Relaxed structures: amorphous Zr45Ta32Hf23 oxide

A learned potential made each cell by melting and quenching, and DFT then relaxed it at 0 K.

A cell of the glass, with its volume free (Hf7O67Ta10Zr14), relaxed in r2SCAN+rVV10:
98
Lattice="10.9826 0 0 0 10.9826 0 0 0 10.9826" pbc="T T T"
O 7.348 0.607 0.143
Ta 8.977 1.63 0.099
Hf 3.545 0.759 0.172
O 0.353 9.338 0.37
O 1.772 4.679 0.525
O 4.237 5.315 0.488
O 7.053 5.424 0.638
O 3.262 7.702 0.692
O 8.5 3.358 0.93
O 1.758 0.872 1.119
O 4.525 2.333 1.13
Zr 10.78 4.578 1.069
Zr 5.689 6.83 1.217
O 9.791 0.754 1.514
O 9.074 8.137 1.601
O 4.489 10.762 1.622
O 0.834 6.674 1.67
Zr 6.414 10.733 1.728
O 6.39 8.674 1.821
Zr 2.745 5.891 1.902
Hf 10.899 8.365 2.13
O 0.381 3.061 2.377
Ta 0.492 0.877 2.496
Hf 7.878 4.507 2.484
O 9.641 5.281 2.566
O 3.199 3.885 2.849
O 6.446 1.517 2.949
Ta 4.826 2.775 2.908
O 7.111 6.409 2.972
O 4.449 6.548 2.98
O 0.641 10.075 3.027
Hf 7.96 8.312 3.222
O 7.904 10.347 3.164
O 5.882 4.285 3.251
O 1.622 5.632 3.84
O 10.107 1.19 4.033
Hf 1.476 3.583 3.976
O 1.675 1.518 4.059
O 8.222 3.205 4.054
O 9.826 8.267 4.116
Zr 8.024 1.058 4.358
Hf 5.736 6.132 4.564
O 4.34 2.13 4.652
O 6.349 8.104 4.712
O 1.393 7.911 5.272
O 10.965 3.39 5.403
O 6.768 10.944 5.475
Zr 0.426 1.046 5.642
O 2.68 4.094 5.632
O 7.813 5.583 5.586
Ta 2.231 6.284 5.571
Zr 9.038 3.747 5.849
O 4.046 6.69 5.853
Zr 10.643 8.739 5.928
O 9.809 10.654 5.871
O 5.306 4.583 6.012
O 1.339 10.289 6.339
O 8.469 1.914 6.399
Ta 3.985 2.879 6.385
Zr 6.314 9.319 6.373
O 8.283 8.591 6.656
O 10.175 6.951 6.874
O 2.83 1.5 7.047
O 5.674 2.193 7.158
O 1.524 5.923 7.194
Ta 8.237 6.722 7.157
O 6.215 7.086 7.191
O 4.531 9.689 7.183
O 10.861 1.611 7.519
Zr 9.215 0.245 7.724
O 9.169 4.728 7.689
Ta 4.99 5.644 7.657
Hf 2.817 10.489 7.694
O 3.855 4.006 8.053
O 10.306 9.489 8.141
O 7.224 10.898 8.195
Zr 10.934 5.643 8.485
Ta 6.451 1.568 8.705
O 6.262 4.855 8.744
O 2.268 8.663 8.651
O 3.717 6.403 8.933
O 1.171 4.063 8.954
O 8.227 6.666 9.013
O 1.521 0.029 9.264
Zr 0.792 2.023 9.337
O 7.857 2.68 9.438
O 0.331 7.278 9.543
Ta 0.571 9.135 9.534
O 9.827 0.666 9.645
O 5.011 1.339 9.727
Zr 7.953 4.816 9.934
Zr 3.082 4.325 10.005
Ta 3.839 8.153 9.99
O 3.878 10.05 9.961
O 2.688 2.371 10.071
O 9.913 5.141 10.311
O 5.612 7.74 10.331
O 10.665 2.723 10.816

A cell of the glass, with its volume free (Hf7O67Ta10Zr14), relaxed in r2SCAN+rVV10:
98
Lattice="10.7915 0 0 0 10.7915 0 0 0 10.7915" pbc="T T T"
O 8.275 4.907 0.175
O 2.334 4.65 0.42
O 10.558 5.978 0.502
O 3.522 6.833 0.546
O 0.236 3.066 0.583
O 1.383 8.214 0.665
Ta 10.269 8.625 0.822
O 8.971 10.171 0.81
O 6.149 0.184 0.896
Zr 10.402 1.061 0.884
O 8.513 2.458 0.879
O 6.183 8.277 0.853
O 1.782 1.038 0.992
Ta 7.347 6.506 0.966
Ta 4.154 4.738 1.065
O 3.906 9.465 1.088
Hf 6.506 2.11 1.318
Ta 2.099 10.071 1.409
O 4.715 3.025 1.477
Zr 9.723 4.235 1.59
O 5.744 5.871 1.744
Zr 1.619 6.346 1.744
O 8.539 7.898 1.696
Zr 7.386 9.753 2.089
O 0.204 10.054 2.151
Zr 4.541 7.677 2.281
O 3.363 5.504 2.619
O 8.362 5.647 2.57
O 0.062 7.601 2.748
O 7.654 0.869 2.779
O 2.608 7.934 2.809
O 0.466 4.931 2.897
O 9.595 2.918 3.174
O 5.818 9.136 3.317
O 2.451 10.366 3.26
O 6.557 3.095 3.405
Hf 9.215 7.035 3.836
O 8.402 8.976 3.999
O 1.269 2.313 4.118
Ta 8.078 2.126 4.247
O 5.009 6.969 4.236
Hf 1.404 8.629 4.282
O 4.004 1.485 4.462
Hf 0.092 3.869 4.608
Ta 2.238 0.894 4.761
O 9.195 0.774 4.942
O 0.534 10.391 4.986
Zr 5.172 2.98 5.087
O 9.943 5.674 5.142
O 1.926 6.775 5.115
Hf 6.396 8.351 5.098
O 3.772 4.359 5.224
O 7.635 6.789 5.294
O 10.438 8.097 5.39
O 6.724 1.55 5.481
O 8.948 3.417 5.549
O 2.806 9.426 5.566
Ta 9.493 9.849 5.599
Zr 3.866 6.229 5.723
O 7.468 9.776 6.227
O 6.304 4.401 6.257
O 0.992 4.383 6.374
Zr 8.162 5.104 6.434
O 5.032 8.09 6.528
O 2.244 1.337 6.553
Zr 0.733 6.244 6.794
O 5.064 2.358 7.338
Ta 3.51 9.155 7.297
O 4.612 10.714 7.264
Zr 6.625 0.522 7.351
O 2.571 7.384 7.413
O 9.854 10.097 7.408
O 9.586 6.329 7.65
O 4.451 5.646 7.689
O 7.875 1.873 7.966
Hf 3.339 1.496 8.251
O 2.191 10.158 8.282
Hf 5.535 4.059 8.408
O 7.62 4.668 8.419
Zr 0.33 0.133 8.695
O 1.489 5.7 8.829
O 1.366 1.867 8.892
O 3.385 3.394 8.99
O 6.583 10.153 9.085
O 10.087 4.216 9.201
O 4.237 8.453 9.184
Zr 3.41 6.498 9.253
Zr 8.421 2.915 9.54
Ta 9.384 6.11 9.562
O 9.78 1.304 9.747
Zr 1.321 3.748 9.664
O 10.005 7.941 9.83
O 4.126 0.479 9.854
O 7.674 6.955 9.933
O 6.417 2.83 10.129
O 4.951 5.203 10.094
Ta 5.202 9.836 10.286
O 0.458 10.166 10.529

A cell of the glass, with its volume free (Hf8O69Ta10Zr14), relaxed in r2SCAN+rVV10:
101
Lattice="10.7458 0 0 0 10.7458 0 0 0 10.7458" pbc="T T T"
Hf 1.115 0.733 0.037
Hf 2.979 3.442 0.23
O 3.384 5.505 0.165
O 7.234 2.874 0.262
O 9.756 0.822 0.44
O 6.709 5.795 0.458
O 7.994 9.83 0.535
O 2.883 10.47 0.494
O 5.56 0.375 0.607
Zr 7.978 7.661 0.611
O 5.944 8.407 0.63
Hf 4.941 6.581 0.816
O 9.207 5.971 1.072
O 10.006 8.41 1.062
O 1.255 2.466 1.232
O 9.464 3.206 1.4
Ta 0.219 6.787 1.458
Zr 7.839 4.497 1.642
O 3.8 8.135 1.812
O 0.766 10.494 1.804
O 3.706 3.048 2.026
O 0.907 5.011 2.12
Zr 9.458 10.23 2.113
Zr 6.229 10.093 2.216
Zr 2.522 9.836 2.462
O 1.435 7.812 2.571
Ta 0.326 3.362 2.742
O 7.979 8.637 2.651
O 4.799 5.889 2.758
O 4.23 0.265 2.881
O 7.698 0.519 2.942
O 7.366 6.143 2.977
O 6.978 3.495 3.287
O 10.057 6.814 3.321
O 10.182 1.435 3.514
O 5.584 8.78 3.632
Hf 3.38 2.038 3.668
Ta 4.208 7.5 3.721
O 9.532 3.965 3.755
O 10.29 9.402 3.897
O 1.909 0.471 4.113
O 1.665 3.199 4.144
Ta 8.421 7.393 4.13
Hf 8.294 2.163 4.326
O 2.927 8.869 4.328
Zr 6.089 5.015 4.39
Zr 0.874 7.575 4.617
O 4.182 3.737 4.745
O 2.81 6.468 4.762
Ta 0.035 0.22 5.033
O 0.692 5.524 5.175
O 5.273 6.756 5.214
O 7.866 5.84 5.285
O 6.512 1.588 5.392
O 8.902 0.399 5.483
O 4.025 1.235 5.512
O 7.684 8.606 5.486
O 9.796 7.364 5.639
Zr 2.416 4.697 5.783
Zr 9.604 4.811 5.841
O 1.053 9.419 5.94
O 8.765 3.07 6.008
Zr 3.178 10.195 6.001
Zr 6.982 10.377 6.154
O 6.074 4.242 6.277
O 5.139 9.484 6.254
O 0.573 1.453 6.38
Ta 5.134 2.649 6.396
O 3.132 3.054 7.075
Zr 4.872 7.452 7.114
O 0.634 3.985 7.162
Hf 8.509 7.7 7.335
O 3.098 8.57 7.288
O 3.457 5.848 7.498
O 9.315 5.824 7.627
O 2.214 0.27 7.727
O 6.632 7.198 7.739
O 9.952 9.087 7.726
Ta 1.553 2.206 7.918
O 7.6 9.822 7.884
O 5.774 2.056 8.005
O 1.094 6.878 8.059
Hf 1.195 9.018 8.11
Hf 0.042 5.191 8.837
O 5.017 10.684 9.035
O 10.733 2.013 9.172
Ta 2.7 6.441 9.236
O 1.908 4.408 9.3
O 7.909 1.193 9.35
Zr 8.984 10.037 9.423
O 4.531 7.277 9.49
O 8.56 7.948 9.504
O 0.329 10.045 9.635
O 2.438 1.891 9.674
O 9.319 4.198 9.72
O 2.398 8.345 9.746
Ta 5.939 1.568 9.902
O 4.748 2.95 10.233
Ta 9.064 2.458 10.339
Zr 4.291 9.412 10.256
O 0.83 6.348 10.45

A cell of the glass, with its volume free (Hf7O67Ta10Zr14), relaxed in r2SCAN+rVV10:
98
Lattice="10.8243 0 0 0 10.8243 0 0 0 10.8243" pbc="T T T"
Zr 6.423 5.313 0.103
Hf 3.865 3.481 0.191
O 7.271 9.803 0.156
Hf 0.362 1.826 0.363
O 10.59 6.005 0.773
O 2.871 5.145 0.881
O 9.891 3.241 1.074
O 5.75 3.67 1.073
Zr 9.213 10.004 1.164
O 5.367 0.563 1.336
O 8.184 5.167 1.293
Zr 6.164 8.493 1.446
O 5.223 6.591 1.498
O 2.103 7.465 1.477
O 7.573 2.06 1.742
O 10.603 8.686 1.881
O 8.082 8.025 1.962
O 10.526 0.669 2.057
O 3.926 2.651 2.123
O 1.32 2.502 2.238
Zr 9.559 6.803 2.334
Ta 5.837 2.06 2.408
Ta 3.512 6.319 2.366
Zr 8.572 3.548 2.709
O 7.961 10.511 2.713
Hf 1.403 8.479 3.202
O 3.506 7.908 3.406
O 4.453 5.044 3.47
O 2.035 5.493 3.525
O 5.839 8.83 3.506
Zr 2.745 3.501 3.578
O 9.561 5.111 3.626
Ta 0.51 1.481 3.671
O 6.741 3.56 3.714
O 0.108 7.166 3.847
O 0.976 10.336 3.9
O 5.653 0.982 4.065
O 9.498 2.267 4.141
O 2.468 1.526 4.321
Ta 7.277 9.903 4.311
O 0.898 3.45 4.512
O 8.501 8.574 4.802
Zr 0.432 5.392 4.907
O 3.628 10.292 4.905
O 4.193 3.141 5.08
Zr 5.712 4.809 5.067
O 1.995 8.464 5.231
O 7.188 6.182 5.3
Hf 4.327 8.423 5.306
Ta 4.239 1.244 5.422
O 7.982 0.505 5.486
O 0.21 0.964 5.68
Ta 1.682 10.29 5.831
O 4.42 6.4 5.902
O 6.092 9.49 5.942
Ta 9.328 2.037 6.179
O 9.925 6.376 6.243
Ta 8.36 7.278 6.31
O 1.719 5.396 6.645
O 2.788 0.782 6.838
O 10.429 3.543 6.808
O 5.452 1.32 6.899
O 7.763 2.875 6.852
O 5.401 4.257 7.049
O 3.614 8.902 7.173
Hf 7.096 0.004 7.29
O 0.707 9.675 7.28
O 8.514 9.195 7.48
O 9.247 0.856 7.679
Zr 3.844 5.427 7.707
O 2.478 3.246 7.939
O 7.69 6.785 8.007
Ta 0.875 4.34 8.061
Zr 6.362 3.059 8.44
O 6.099 9.542 8.623
O 4.608 6.949 8.727
Hf 2.765 1.422 8.807
Zr 10.301 10.308 8.758
O 6.999 1.165 9.015
Ta 3.841 8.652 9.028
O 10.713 5.705 9.105
O 2.361 5.303 9.212
Zr 7.697 8.371 9.269
O 3.793 10.61 9.288
O 1.064 0.584 9.406
O 4.693 2.098 9.612
O 0.013 3.226 9.564
O 7.698 4.201 9.619
O 5.015 4.566 9.573
O 2.116 8.159 9.585
O 9.56 8.833 9.999
Zr 5.62 0.152 10.214
O 9.696 0.534 10.527
Hf 9.549 4.581 10.452
O 2.31 2.321 10.648
Zr 1.467 6.517 10.551
O 6.957 7.189 10.662
O 4.775 8.957 10.822

A cell of the glass, with its volume free (Hf7O67Ta10Zr14), relaxed in r2SCAN+rVV10:
98
Lattice="10.7729 0 0 0 10.7729 0 0 0 10.7729" pbc="T T T"
O 4.432 6.555 0.08
Ta 1.565 9.359 0.108
O 8.3 10.286 0.232
O 6.742 7.645 0.4
O 5.278 10.278 0.357
Zr 0.831 1.822 0.454
O 6.607 4.588 0.462
O 3.766 3.974 0.746
Hf 0.638 5.392 0.833
O 9.22 7.56 0.944
Zr 4.806 8.345 0.892
O 1.144 7.53 1.033
O 2.921 1.323 1.268
O 6.833 1.372 1.272
O 9.756 1.802 1.415
O 0.79 10.664 1.367
Ta 4.798 1.081 1.49
O 1.231 3.497 1.535
O 2.821 9.263 1.712
Ta 8.453 0.601 1.829
O 2.222 5.632 2.308
Ta 7.963 7.844 2.282
Hf 6.382 4.304 2.384
O 5.021 2.689 2.539
Hf 3.051 3.713 2.603
O 10.266 5.612 2.577
O 6.344 8.886 2.608
O 8.903 9.689 2.724
O 7.31 6.129 2.838
Ta 2.188 7.5 2.752
O 4.148 7.578 2.765
O 4.483 0.012 3.031
Zr 2.101 10.738 3.076
O 8.059 3.815 3.315
O 0.86 8.824 3.303
O 4.659 4.939 3.455
O 2.392 1.97 3.606
O 7.817 1.071 3.7
O 8.981 7.535 3.92
Ta 9.161 5.288 3.973
Zr 4.99 9.02 4.12
O 0.32 0.473 4.208
Zr 10.056 9.313 4.44
O 2.997 9.477 4.51
O 2.142 6.874 4.605
O 10.444 3.95 4.785
O 2.33 4.163 4.907
Zr 1.017 2.264 5.033
Zr 3.848 5.512 5.215
Ta 7.477 0.789 5.463
O 4.54 7.547 5.535
O 5.986 10.207 5.485
O 7.719 5.048 5.604
O 10.019 6.27 5.68
O 5.797 2.047 5.753
O 8.756 10.244 5.785
O 0.621 8.836 6.004
O 2.279 1.082 6.23
Hf 2.612 8.236 6.169
O 8.19 2.307 6.409
O 5.071 4.478 6.355
Zr 0.698 5.056 6.374
Ta 6.778 3.708 6.511
O 7.158 7.688 6.492
Zr 4.319 0.858 6.66
O 0.886 3.105 6.961
O 2.547 6.148 7.001
O 3.89 9.63 7.03
Zr 8.473 6.385 7.155
Zr 5.88 8.867 7.439
O 0.092 0.246 7.598
O 9.98 4.912 7.824
O 5.832 0.361 7.93
O 9.44 8.148 7.878
Ta 0.202 9.219 7.885
O 3.648 2.085 8.109
O 1.849 8.274 8.144
Hf 1.528 1.627 8.182
O 7.207 4.455 8.183
O 5.122 7.351 8.491
O 7.16 9.376 8.948
O 4.465 4.872 8.988
Hf 3.158 6.726 9.119
Zr 9.207 3.539 9.217
O 7.978 6.581 9.179
O 7.838 2.061 9.391
O 10.595 2.096 9.435
O 1.762 0.159 9.747
Zr 6.728 0.537 9.791
O 2.044 2.882 9.802
Ta 3.89 3.276 9.803
O 1.72 5.707 9.924
Hf 6.156 5.935 9.871
O 10.665 9.026 9.882
Zr 8.605 8.367 9.958
O 3.196 8.569 10.192
O 5.091 1.911 10.345
O 9.835 4.525 10.745
